Relaxed crystal structures

Nb3Tc2 (P4/mmm), relaxed in r2SCAN+rVV10:
{"group": "P4/mmm", "cell": {"a": 3.181, "c": 16.101}, "sites": [["Nb", "1a", 0, 0, 0], ["Nb", "1d", 0.5, 0.5, 0.5], ["Nb", "2g", 0, 0, 0.1962], ["Nb", "2g", 0, 0, 0.3927], ["Tc", "2h", 0.5, 0.5, 0.0984], ["Tc", "2h", 0.5, 0.5, 0.295]]}

Nb2CuSi2 (Immm), relaxed in r2SCAN+rVV10:
{"group": "Immm", "cell": {"a": 3.682, "b": 5.144, "c": 7.61}, "sites": [["Nb", "4i", 0, 0, 0.3001], ["Cu", "2b", 0, 0.5, 0.5], ["Si", "4g", 0, 0.2687, 0]]}

Nb2CuSi2 (P4/mbm), relaxed in r2SCAN+rVV10:
{"group": "P4/mbm", "cell": {"a": 6.347, "c": 3.633}, "sites": [["Nb", "4h", 0.1727, 0.6727, 0.5], ["Cu", "2a", 0, 0, 0], ["Si", "4g", 0.3694, 0.8694, 0]]}

LaNb2Os2 (I4/mmm), relaxed in r2SCAN+rVV10:
{"group": "I4/mmm", "cell": {"a": 4.432, "c": 10.65}, "sites": [["La", "2a", 0, 0, 0], ["Nb", "4d", 0, 0.5, 0.25], ["Os", "4e", 0, 0, 0.3787]]}

NbW4 (C2/m), relaxed in r2SCAN+rVV10:
{"group": "C2/m", "cell": {"a": 13.131, "b": 4.502, "c": 2.753, "beta": 98.01}, "sites": [["Nb", "2a", 0, 0, 0], ["W", "4i", 0.2009, 0, 0.7976], ["W", "4i", 0.3983, 0, 0.5989]]}

Nb3MoRu (Cmcm), relaxed in r2SCAN+rVV10:
{"group": "Cmcm", "cell": {"a": 4.512, "b": 16.182, "c": 4.506}, "sites": [["Nb", "4c", 0, 0.0548, 0.25], ["Nb", "4c", 0, 0.2502, 0.25], ["Nb", "4c", 0, 0.4459, 0.25], ["Mo", "4c", 0, 0.6514, 0.25], ["Ru", "4c", 0, 0.8491, 0.25]]}

Nb3MoRu (I4mm), relaxed in r2SCAN+rVV10:
{"group": "I4mm", "cell": {"a": 3.197, "c": 16.133}, "sites": [["Nb", "2a", 0, 0, 0], ["Nb", "2a", 0, 0, 0.1961], ["Nb", "2a", 0, 0, 0.8041], ["Mo", "2a", 0, 0, 0.4016], ["Ru", "2a", 0, 0, 0.5998]]}

Nb3Tc2 (I4/mmm), relaxed in r2SCAN+rVV10:
{"group": "I4/mmm", "cell": {"a": 3.18, "c": 16.142}, "sites": [["Nb", "2a", 0, 0, 0], ["Nb", "4e", 0, 0, 0.1951], ["Tc", "4e", 0, 0, 0.4012]]}

LaNb2Os2 (I4/mmm), relaxed in PBEsol:
{"group": "I4/mmm", "cell": {"a": 4.403, "c": 10.622}, "sites": [["La", "2a", 0, 0, 0], ["Nb", "4d", 0, 0.5, 0.25], ["Os", "4e", 0, 0, 0.3784]]}

NbW4 (R-3m), relaxed in r2SCAN+rVV10:
{"group": "R-3m", "cell": {"a": 4.502, "c": 13.782}, "sites": [["Nb", "3a", 0, 0, 0], ["W", "6c", 0, 0, 0.2012], ["W", "6c", 0, 0, 0.4009]]}
